Relaxed structures from a DFT study of pyridine adsorbed on amorphous HfO2 with 6.7 OH per nm²

They can include metastable forms and reference structures, such as a clean host or a free molecule. Learned potentials proposed many of the starting structures, and made any amorphous part.

A slab (C5H19Hf28NO63), relaxed in r2SCAN+rVV10 with the first 49 atoms held:
116
Lattice="11.0452 0 0 -0.3012 10.8186 0 0 0 32.5" pbc="T T F"
H 3.936 6.808 6
O 4.146 7.474 6.655
H 0.503 1.544 7.021
H 2.618 3.776 7.006
O 1.034 0.885 7.479
O 1.971 3.436 7.627
H 6.892 8.544 7.691
O 1.544 9.102 7.87
O 9.528 8.735 8.066
Hf 3.057 7.979 8.209
H 4.377 10.627 8.22
O 2.018 6.307 8.3
O 4.565 9.685 8.312
O 6.901 8.256 8.61
Hf -0.088 9.996 8.558
O 10.165 4.413 8.75
Hf 2.333 1.742 8.914
O 4.261 1.958 8.916
Hf 1.026 4.792 8.981
H 6.879 6.044 8.958
O 9.872 0.572 9.287
O 6.962 5.309 9.578
O 7.57 2.533 9.751
Hf 8.725 8.243 9.782
O 1.72 0.124 9.932
Hf 5.617 9.168 10.042
O 1.548 3.061 10.13
Hf 8.717 4.309 10.109
O 3.958 7.954 10.117
Hf 5.618 2.347 10.356
O 9.403 6.454 10.39
O 10.53 9.066 10.431
O 5.564 0.263 10.567
Hf 8.797 1.012 10.78
O 7.66 9.826 10.836
O 0.983 5.385 10.872
O 5.046 4.194 10.951
O 6.887 7.56 10.973
O 9.74 2.813 11.216
Hf 6.206 5.764 11.69
O 1.466 8.172 11.661
Hf 0.732 10.249 11.7
Hf -0.152 6.857 11.828
Hf 0.517 3.438 11.92
O 7.726 4.499 11.956
O 4.279 2.08 12.061
O 6.846 1.814 12.203
Hf 3.387 7.977 12.179
O 5.192 9.052 12.168
O 9.981 0.157 12.235
O 0.991 1.483 12.344
O 4.171 6.111 12.328
O 2.796 10.164 12.547
Hf 5.183 0.302 12.642
O 10.299 5.036 12.596
Hf 4.023 4.002 12.764
O 9.397 8.087 12.795
Hf 7.368 8.718 12.77
O 2.084 3.874 13.171
O 6.723 6.893 13.474
Hf 7.481 3.123 13.595
O 5.768 4.242 13.608
O 6.682 10.466 13.553
O 0.451 9.892 13.72
O 0.39 6.864 13.92
Hf 10.784 1.057 13.971
O 8.851 1.71 14.194
O -0.081 3.149 14.239
O 3.016 8.104 14.247
O 4.394 0.183 14.512
Hf 10.226 5.142 14.581
Hf 10.15 8.574 14.738
Hf 2.24 10.076 14.742
O 8.279 4.695 14.795
H 5.806 4.841 14.935
O 7.945 8.752 14.864
O 3.204 5.204 15.024
O 1.555 1.22 15.081
O 6.554 1.886 15.111
Hf 7.947 0.178 15.241
Hf 1.855 3.314 15.166
O 3.89 2.862 15.315
Hf 7.42 6.69 15.377
Hf 1.926 6.801 15.38
O 9.651 10.496 15.354
O 9.46 6.82 15.632
O 0.746 5.046 15.828
O 5.897 5.269 15.861
O 0.984 8.612 15.866
Hf 4.915 1.302 16.081
O 3.1 10.65 16.699
O 6.134 10.634 16.672
H 7.482 3.119 16.762
Hf 4.178 4.659 16.797
H 6.024 9.698 16.918
O 6.644 7.596 16.986
N 8.839 1.604 17.106
O 2.958 6.448 17.18
C 8.377 2.848 17.304
O 2.333 3.59 17.262
H 2.499 10.67 17.447
H 10.318 0.242 17.556
O 5.023 2.78 17.62
H 1.656 4.193 17.592
H 6.049 7.082 17.553
C 9.956 1.242 17.758
H 3.18 6.916 17.988
C 9.014 3.767 18.125
H 8.612 4.77 18.217
H 5.364 2.77 18.515
O 4.909 5.505 18.5
C 10.647 2.097 18.601
C 10.174 3.389 18.784
H 5.647 5.148 18.998
H 0.511 1.759 19.081
H 10.703 4.089 19.421

A slab (C5H19Hf28NO63), relaxed in r2SCAN+rVV10 with the first 49 atoms held:
116
Lattice="11.0452 0 0 -0.3012 10.8186 0 0 0 32.5" pbc="T T F"
H 3.936 6.808 6
O 4.146 7.474 6.655
H 0.503 1.544 7.021
H 2.618 3.776 7.006
O 1.034 0.885 7.479
O 1.971 3.436 7.627
H 6.892 8.544 7.691
O 1.544 9.102 7.87
O 9.528 8.735 8.066
Hf 3.057 7.979 8.209
H 4.377 10.627 8.22
O 2.018 6.307 8.3
O 4.565 9.685 8.312
O 6.901 8.256 8.61
Hf -0.088 9.996 8.558
O 10.165 4.413 8.75
Hf 2.333 1.742 8.914
O 4.261 1.958 8.916
Hf 1.026 4.792 8.981
H 6.879 6.044 8.958
O 9.872 0.572 9.287
O 6.962 5.309 9.578
O 7.57 2.533 9.751
Hf 8.725 8.243 9.782
O 1.72 0.124 9.932
Hf 5.617 9.168 10.042
O 1.548 3.061 10.13
Hf 8.717 4.309 10.109
O 3.958 7.954 10.117
Hf 5.618 2.347 10.356
O 9.403 6.454 10.39
O 10.53 9.066 10.431
O 5.564 0.263 10.567
Hf 8.797 1.012 10.78
O 7.66 9.826 10.836
O 0.983 5.385 10.872
O 5.046 4.194 10.951
O 6.887 7.56 10.973
O 9.74 2.813 11.216
Hf 6.206 5.764 11.69
O 1.466 8.172 11.661
Hf 0.732 10.249 11.7
Hf -0.152 6.857 11.828
Hf 0.517 3.438 11.92
O 7.726 4.499 11.956
O 4.279 2.08 12.061
O 6.846 1.814 12.203
Hf 3.387 7.977 12.179
O 5.192 9.052 12.168
O 9.961 0.165 12.261
O 0.985 1.48 12.346
O 4.174 6.114 12.331
O 2.794 10.178 12.545
Hf 5.153 0.299 12.634
O 10.295 5.039 12.593
Hf 7.383 8.696 12.748
Hf 4.03 3.998 12.778
O 9.408 8.09 12.797
O 2.084 3.896 13.151
O 6.734 6.888 13.467
O 6.692 10.459 13.494
Hf 7.488 3.128 13.606
O 5.785 4.25 13.604
O 0.451 9.907 13.731
O 0.396 6.871 13.918
Hf 10.788 1.062 13.992
O -0.071 3.158 14.224
O 3.023 8.118 14.243
O 8.862 1.724 14.259
O 4.427 0.155 14.523
Hf 10.234 5.152 14.576
O 8.289 4.707 14.793
Hf 10.163 8.593 14.755
O 7.942 8.758 14.843
Hf 2.252 10.089 14.758
H 5.806 4.873 14.906
O 3.214 5.209 15.011
Hf 7.91 0.133 15.147
O 1.56 1.23 15.085
O 6.575 1.873 15.109
Hf 1.868 3.331 15.141
O 3.891 2.85 15.211
Hf 7.435 6.691 15.376
Hf 1.943 6.804 15.372
O 9.629 10.517 15.4
O 9.476 6.833 15.632
O 0.762 5.051 15.817
O 5.893 5.312 15.829
O 0.996 8.621 15.863
Hf 4.918 1.357 16.077
O 3.118 10.694 16.704
O 6.212 10.677 16.685
Hf 4.212 4.675 16.795
O 6.701 7.588 17.006
H 6.097 9.749 16.959
O 2.378 3.574 17.228
O 2.965 6.461 17.169
H 2.531 10.732 17.464
O 5.059 2.835 17.569
H 1.739 4.183 17.617
H 6.12 7.077 17.592
H 0.211 2.441 17.684
H 10.288 4.761 17.685
C 10.214 2.615 17.932
C 9.683 3.898 17.936
H 3.168 6.916 17.989
H 5.897 2.961 18.094
C 8.339 4.059 18.244
H 7.875 5.043 18.223
H 9.767 0.531 18.281
C 9.392 1.547 18.271
O 4.94 5.535 18.478
C 8.07 1.81 18.597
N 7.543 3.04 18.571
H 7.394 1.006 18.865
H 5.478 5.032 19.094

A slab (C5H19Hf28NO63), relaxed in r2SCAN+rVV10 with the first 49 atoms held:
116
Lattice="11.0452 0 0 -0.3012 10.8186 0 0 0 32.5" pbc="T T F"
H 3.936 6.808 6
O 4.146 7.474 6.655
H 0.503 1.544 7.021
H 2.618 3.776 7.006
O 1.034 0.885 7.479
O 1.971 3.436 7.627
H 6.892 8.544 7.691
O 1.544 9.102 7.87
O 9.528 8.735 8.066
Hf 3.057 7.979 8.209
H 4.377 10.627 8.22
O 2.018 6.307 8.3
O 4.565 9.685 8.312
O 6.901 8.256 8.61
Hf -0.088 9.996 8.558
O 10.165 4.413 8.75
Hf 2.333 1.742 8.914
O 4.261 1.958 8.916
Hf 1.026 4.792 8.981
H 6.879 6.044 8.958
O 9.872 0.572 9.287
O 6.962 5.309 9.578
O 7.57 2.533 9.751
Hf 8.725 8.243 9.782
O 1.72 0.124 9.932
Hf 5.617 9.168 10.042
O 1.548 3.061 10.13
Hf 8.717 4.309 10.109
O 3.958 7.954 10.117
Hf 5.618 2.347 10.356
O 9.403 6.454 10.39
O 10.53 9.066 10.431
O 5.564 0.263 10.567
Hf 8.797 1.012 10.78
O 7.66 9.826 10.836
O 0.983 5.385 10.872
O 5.046 4.194 10.951
O 6.887 7.56 10.973
O 9.74 2.813 11.216
Hf 6.206 5.764 11.69
O 1.466 8.172 11.661
Hf 0.732 10.249 11.7
Hf -0.152 6.857 11.828
Hf 0.517 3.438 11.92
O 7.726 4.499 11.956
O 4.279 2.08 12.061
O 6.846 1.814 12.203
Hf 3.387 7.977 12.179
O 5.192 9.052 12.168
O 9.964 0.166 12.26
O 0.988 1.482 12.347
O 4.175 6.115 12.334
O 2.792 10.179 12.545
Hf 5.154 0.299 12.633
O 10.294 5.041 12.593
Hf 7.383 8.695 12.747
Hf 4.034 3.991 12.789
O 9.408 8.092 12.798
O 2.083 3.915 13.149
O 6.736 6.89 13.468
O 6.695 10.46 13.491
Hf 7.491 3.131 13.601
O 5.794 4.261 13.601
O 0.451 9.908 13.731
O 0.395 6.872 13.919
Hf 10.788 1.063 13.991
O -0.069 3.158 14.218
O 3.021 8.12 14.244
O 8.863 1.726 14.26
O 4.434 0.141 14.522
Hf 10.235 5.153 14.576
O 8.292 4.708 14.795
Hf 10.162 8.596 14.755
O 7.942 8.76 14.845
Hf 2.253 10.088 14.758
H 5.81 4.875 14.905
O 3.22 5.222 15.019
Hf 7.909 0.136 15.146
O 1.557 1.232 15.085
O 6.573 1.879 15.099
O 3.891 2.848 15.148
Hf 1.869 3.329 15.13
Hf 7.438 6.694 15.378
Hf 1.939 6.807 15.371
O 9.627 10.519 15.4
O 9.48 6.835 15.633
O 0.765 5.048 15.817
O 5.896 5.313 15.83
O 0.996 8.625 15.863
Hf 4.91 1.372 16.056
O 3.112 10.712 16.702
O 6.202 10.695 16.68
Hf 4.212 4.702 16.8
O 6.711 7.583 17.012
H 6.078 9.771 16.962
O 2.396 3.566 17.215
O 2.953 6.471 17.177
O 5.056 2.857 17.545
H 2.515 10.773 17.452
H 1.75 4.169 17.6
H 6.128 7.075 17.599
H 0.224 2.48 17.729
H 10.294 4.799 17.709
C 9.687 3.934 17.947
C 10.222 2.652 17.956
H 3.146 6.935 17.994
H 5.905 2.985 18.056
C 8.336 4.091 18.225
H 7.87 5.073 18.193
H 9.775 0.566 18.293
C 9.396 1.581 18.275
N 7.537 3.068 18.533
O 4.944 5.564 18.478
C 8.067 1.84 18.571
H 7.387 1.035 18.825
H 5.492 5.058 19.084

A slab (C5H19Hf28NO63), relaxed in r2SCAN+rVV10 with the first 49 atoms held:
116
Lattice="11.0452 0 0 -0.3012 10.8186 0 0 0 32.5" pbc="T T F"
H 3.936 6.808 6
O 4.146 7.474 6.655
H 0.503 1.544 7.021
H 2.618 3.776 7.006
O 1.034 0.885 7.479
O 1.971 3.436 7.627
H 6.892 8.544 7.691
O 1.544 9.102 7.87
O 9.528 8.735 8.066
Hf 3.057 7.979 8.209
H 4.377 10.627 8.22
O 2.018 6.307 8.3
O 4.565 9.685 8.312
O 6.901 8.256 8.61
Hf -0.088 9.996 8.558
O 10.165 4.413 8.75
Hf 2.333 1.742 8.914
O 4.261 1.958 8.916
Hf 1.026 4.792 8.981
H 6.879 6.044 8.958
O 9.872 0.572 9.287
O 6.962 5.309 9.578
O 7.57 2.533 9.751
Hf 8.725 8.243 9.782
O 1.72 0.124 9.932
Hf 5.617 9.168 10.042
O 1.548 3.061 10.13
Hf 8.717 4.309 10.109
O 3.958 7.954 10.117
Hf 5.618 2.347 10.356
O 9.403 6.454 10.39
O 10.53 9.066 10.431
O 5.564 0.263 10.567
Hf 8.797 1.012 10.78
O 7.66 9.826 10.836
O 0.983 5.385 10.872
O 5.046 4.194 10.951
O 6.887 7.56 10.973
O 9.74 2.813 11.216
Hf 6.206 5.764 11.69
O 1.466 8.172 11.661
Hf 0.732 10.249 11.7
Hf -0.152 6.857 11.828
Hf 0.517 3.438 11.92
O 7.726 4.499 11.956
O 4.279 2.08 12.061
O 6.846 1.814 12.203
Hf 3.387 7.977 12.179
O 5.192 9.052 12.168
O 9.988 0.159 12.232
O 0.998 1.487 12.346
O 4.171 6.111 12.331
O 2.795 10.167 12.548
Hf 5.186 0.301 12.643
O 10.296 5.036 12.594
Hf 4.026 3.994 12.769
O 9.397 8.09 12.796
Hf 7.368 8.716 12.772
O 2.082 3.899 13.172
O 6.726 6.892 13.475
Hf 7.479 3.126 13.595
O 5.771 4.254 13.609
O 6.686 10.465 13.553
O 0.452 9.893 13.721
O 0.389 6.863 13.915
Hf 10.784 1.058 13.968
O 8.852 1.712 14.187
O -0.079 3.148 14.232
O 3.015 8.107 14.246
O 4.402 0.167 14.514
Hf 10.225 5.138 14.58
Hf 10.148 8.577 14.738
Hf 2.242 10.078 14.742
O 8.279 4.695 14.8
H 5.794 4.86 14.934
O 7.942 8.748 14.871
O 1.55 1.22 15.086
O 6.551 1.888 15.1
O 3.203 5.217 15.052
Hf 7.946 0.186 15.241
Hf 1.856 3.314 15.161
O 3.883 2.86 15.263
Hf 7.432 6.686 15.378
Hf 1.917 6.802 15.365
O 9.647 10.498 15.351
O 9.469 6.819 15.626
O 0.743 5.043 15.827
O 5.887 5.288 15.862
O 0.983 8.612 15.867
Hf 4.907 1.319 16.071
O 3.091 10.669 16.702
O 6.131 10.654 16.673
H 7.392 3.076 16.816
Hf 4.181 4.678 16.811
H 6.015 9.724 16.933
O 6.699 7.57 17.022
N 8.842 1.635 17.092
O 2.949 6.483 17.19
C 8.311 2.843 17.334
O 2.341 3.593 17.255
H 2.464 10.754 17.425
H 10.412 0.358 17.472
O 5.013 2.791 17.585
H 1.65 4.186 17.574
H 6.177 6.998 17.602
C 9.996 1.329 17.705
H 3.037 7.061 17.948
C 8.903 3.779 18.17
H 8.425 4.74 18.314
H 5.407 2.941 18.448
C 10.656 2.207 18.552
O 4.99 5.293 18.559
C 10.104 3.46 18.786
H 0.554 1.917 18.995
H 4.709 5.934 19.211
H 10.601 4.173 19.433
